Relaxed crystal structures

Hf3TiN4 (Cmmm), relaxed in r2SCAN:
{"group": "Cmmm", "cell": {"a": 6.307, "b": 8.928, "c": 3.164}, "sites": [["Ti", "2a", 0, 0, 0], ["Hf", "2b", 0.5, 0, 0], ["Hf", "4f", 0.25, 0.25, 0.5], ["N", "4h", 0.2462, 0, 0.5], ["N", "4i", 0, 0.2482, 0]]}

NiHf2N2 (P-3m1), relaxed in r2SCAN:
{"group": "P-3m1", "cell": {"a": 3.533, "c": 6.601}, "sites": [["Ni", "1a", 0, 0, 0], ["Hf", "2d", "1/3", "2/3", 0.2985], ["N", "2d", "1/3", "2/3", 0.6359]]}
